Relaxed structures from a DFT study of the gas-phase reaction Hf(CH3CH2NCH3)4 + SiH3OH → Hf(CH3CH2NCH3)3(OSiH3) + CH3CH2NHCH3; second reactant: a molecular model of a lone silanol, in its smallest model, surface modeled: silica

They can include metastable forms and fragments. Learned potentials proposed many of the starting structures.

A free molecule (12 C, 32 H, 1 Hf and 4 N atoms, singlet), relaxed in ωB97X-D3(BJ):
49
pbc="F F F"
Hf 0.19 -0.076 0.135
C 0.055 -3.089 1.328
H 0.087 -4.059 1.847
H -0.99 -2.88 1.053
H 0.369 -2.32 2.054
C 0.959 -3.108 0.099
H 1.975 -3.446 0.395
H 0.583 -3.878 -0.608
N 1.038 -1.819 -0.565
C 1.779 -1.901 -1.808
H 1.821 -0.92 -2.306
H 2.822 -2.242 -1.648
H 1.31 -2.61 -2.521
C -0.773 2.18 -3.401
H 0.161 2.506 -3.884
H -0.983 1.152 -3.737
H -1.581 2.835 -3.765
C -0.669 2.239 -1.876
H -1.643 1.966 -1.434
H -0.48 3.289 -1.566
N 0.344 1.367 -1.312
C 1.708 1.768 -1.605
H 2.421 1.16 -1.018
H 1.984 1.642 -2.669
H 1.895 2.828 -1.334
C -2.31 -1.168 -1.525
H -3.125 -1.544 -2.161
H -1.522 -1.938 -1.493
H -1.89 -0.278 -2.023
C -2.817 -0.837 -0.125
H -3.243 -1.758 0.328
H -3.662 -0.121 -0.197
N -1.773 -0.299 0.727
C -2.229 -0.116 2.091
H -1.415 0.262 2.729
H -3.071 0.603 2.155
H -2.579 -1.069 2.537
C 0.162 2.71 1.784
H 0.601 3.048 0.834
H -0.817 2.254 1.558
H -0.031 3.596 2.408
C 1.092 1.739 2.506
H 2.066 2.243 2.677
H 0.685 1.524 3.518
N 1.296 0.5 1.776
C 2.331 -0.315 2.384
H 2.5 -1.232 1.8
H 2.071 -0.615 3.42
H 3.298 0.225 2.437

A free molecule (9 C, 27 H, 1 Hf, 3 N, 1 O and 1 Si atoms, singlet), relaxed in ωB97X-D3(BJ):
42
pbc="F F F"
Hf -0.054 0.066 0.038
C 1.608 2.711 -0.425
H 2.132 3.632 -0.72
H 0.874 2.977 0.351
H 1.057 2.354 -1.313
C 2.592 1.66 0.079
H 3.377 1.493 -0.689
H 3.12 2.053 0.972
N 1.935 0.403 0.394
C 2.86 -0.582 0.92
H 3.343 -0.236 1.856
H 3.671 -0.807 0.199
H 2.337 -1.526 1.138
C -0.307 -0.874 3.043
H 0.626 -0.332 2.805
H -1.152 -0.182 2.902
H -0.264 -1.137 4.11
C -0.461 -2.122 2.18
H 0.348 -2.842 2.425
H -1.411 -2.632 2.443
N -0.432 -1.813 0.761
C -0.632 -2.991 -0.062
H -1.613 -3.468 0.135
H 0.146 -3.757 0.125
H -0.591 -2.729 -1.13
C -2.68 -0.208 -1.693
H -3.63 -0.42 -2.206
H -2.573 -0.958 -0.889
H -2.766 0.786 -1.227
C -1.508 -0.266 -2.667
H -1.518 -1.243 -3.196
H -1.647 0.506 -3.452
N -0.232 -0.08 -1.998
C 0.881 -0.082 -2.928
H 0.94 -1.034 -3.493
H 0.797 0.735 -3.673
H 1.833 0.045 -2.392
O -1.234 1.456 0.826
Si -2.205 2.584 1.458
H -2.621 2.21 2.84
H -1.511 3.902 1.524
H -3.434 2.748 0.632

A free molecule (3 C, 9 H and 1 N atoms, singlet), relaxed in ωB97X-D3(BJ):
13
pbc="F F F"
C 1.869 0.113 -0.051
H 2.593 0.206 0.774
H 1.981 1.003 -0.694
H 2.132 -0.772 -0.65
C 0.447 -0.002 0.481
H 0.363 -0.889 1.133
H 0.212 0.876 1.122
N -0.51 -0.158 -0.608
H -0.398 0.604 -1.266
C -1.889 -0.219 -0.151
H -2.194 0.646 0.475
H -2.568 -0.278 -1.016
H -2.038 -1.131 0.45

The products' complex (12 C, 36 H, 1 Hf, 4 N, 1 O and 1 Si atoms, singlet), relaxed in ωB97X-D3(BJ):
55
pbc="F F F"
Hf -0.339 -0.139 0.057
C 3.608 0.513 1.654
H 4.387 0.085 1.004
H 3.404 1.534 1.295
H 4.024 0.578 2.673
C 2.338 -0.341 1.636
H 1.62 0.06 2.372
H 2.595 -1.361 1.995
N 1.68 -0.423 0.344
C 2.467 -1.096 -0.67
H 1.818 -1.436 -1.496
H 2.964 -2.001 -0.268
H 3.256 -0.455 -1.111
C 0.38 -4.135 0.402
H 0.563 -4.784 1.274
H 0.013 -4.774 -0.417
H 1.339 -3.698 0.087
C -0.621 -3.03 0.748
H -0.222 -2.469 1.615
H -1.567 -3.491 1.103
N -0.891 -2.09 -0.33
C -1.628 -2.666 -1.431
H -2.596 -3.099 -1.1
H -1.843 -1.892 -2.182
H -1.075 -3.475 -1.948
C 1.68 3.088 -0.742
H 2.347 3.428 0.065
H 1.919 2.036 -0.956
H 1.908 3.691 -1.635
C 0.211 3.242 -0.374
H -0.414 3.03 -1.251
H 0.009 4.284 -0.056
N -0.21 2.301 0.683
C 0.384 2.602 1.994
H 0.219 3.655 2.289
H 1.464 2.415 1.965
H -0.067 1.941 2.745
C -3.237 0.755 -1.048
H -4.263 0.977 -1.375
H -3.224 -0.282 -0.674
H -3.014 1.423 -0.2
C -2.243 0.938 -2.19
H -2.565 0.311 -3.049
H -2.291 1.987 -2.557
N -0.894 0.592 -1.796
C 0.039 0.697 -2.896
H 0.097 1.729 -3.301
H -0.235 0.032 -3.74
H 1.057 0.42 -2.579
O -1.423 0.046 1.749
H -1.215 2.396 0.794
Si -2.626 -0.729 2.511
H -3.465 -1.53 1.576
H -2.1 -1.647 3.561
H -3.521 0.259 3.183

The reactants' complex (12 C, 36 H, 1 Hf, 4 N, 1 O and 1 Si atoms, singlet), relaxed in ωB97X-D3(BJ):
55
pbc="F F F"
Hf 0.037 0.142 0.095
C -2.129 -3.326 1.061
H -2.875 -2.604 0.693
H -1.979 -4.086 0.279
H -2.553 -3.836 1.941
C -0.821 -2.617 1.425
H -1.014 -1.904 2.242
H -0.107 -3.369 1.824
N -0.203 -1.887 0.331
C 0.298 -2.746 -0.726
H 0.898 -2.163 -1.446
H 0.964 -3.536 -0.324
H -0.5 -3.252 -1.303
C -3.158 0.168 -0.294
H -3.346 1.251 -0.273
H -4.124 -0.345 -0.176
H -2.562 -0.094 0.599
C -2.497 -0.278 -1.593
H -3.155 -0.014 -2.443
H -2.397 -1.377 -1.585
N -1.162 0.313 -1.812
C -0.603 -0.256 -3.042
H -0.672 -1.354 -3.036
H -1.151 0.113 -3.929
H 0.452 0.028 -3.152
C 3.185 1.582 -2.216
H 4.06 0.915 -2.238
H 3.525 2.589 -2.504
H 2.469 1.234 -2.976
C 2.531 1.608 -0.833
H 1.699 2.333 -0.858
H 3.256 2.005 -0.093
N 2.017 0.32 -0.383
C 3.057 -0.639 -0.063
H 3.767 -0.232 0.686
H 2.614 -1.552 0.363
H 3.648 -0.943 -0.946
C 1.923 1.183 3.285
H 2.396 1.581 2.372
H 1.495 2.029 3.844
H 2.707 0.729 3.913
C 0.853 0.156 2.91
H 1.343 -0.683 2.38
H 0.422 -0.293 3.829
N -0.213 0.681 2.064
C -1.152 1.523 2.768
H -1.605 0.996 3.633
H -0.695 2.453 3.163
H -1.977 1.821 2.102
O -0.856 2.15 -0.296
H -0.805 2.978 0.19
Si -1.258 2.297 -2.011
H -1.405 3.805 -1.803
H -0.075 2.298 -2.917
H -2.567 2.104 -2.724
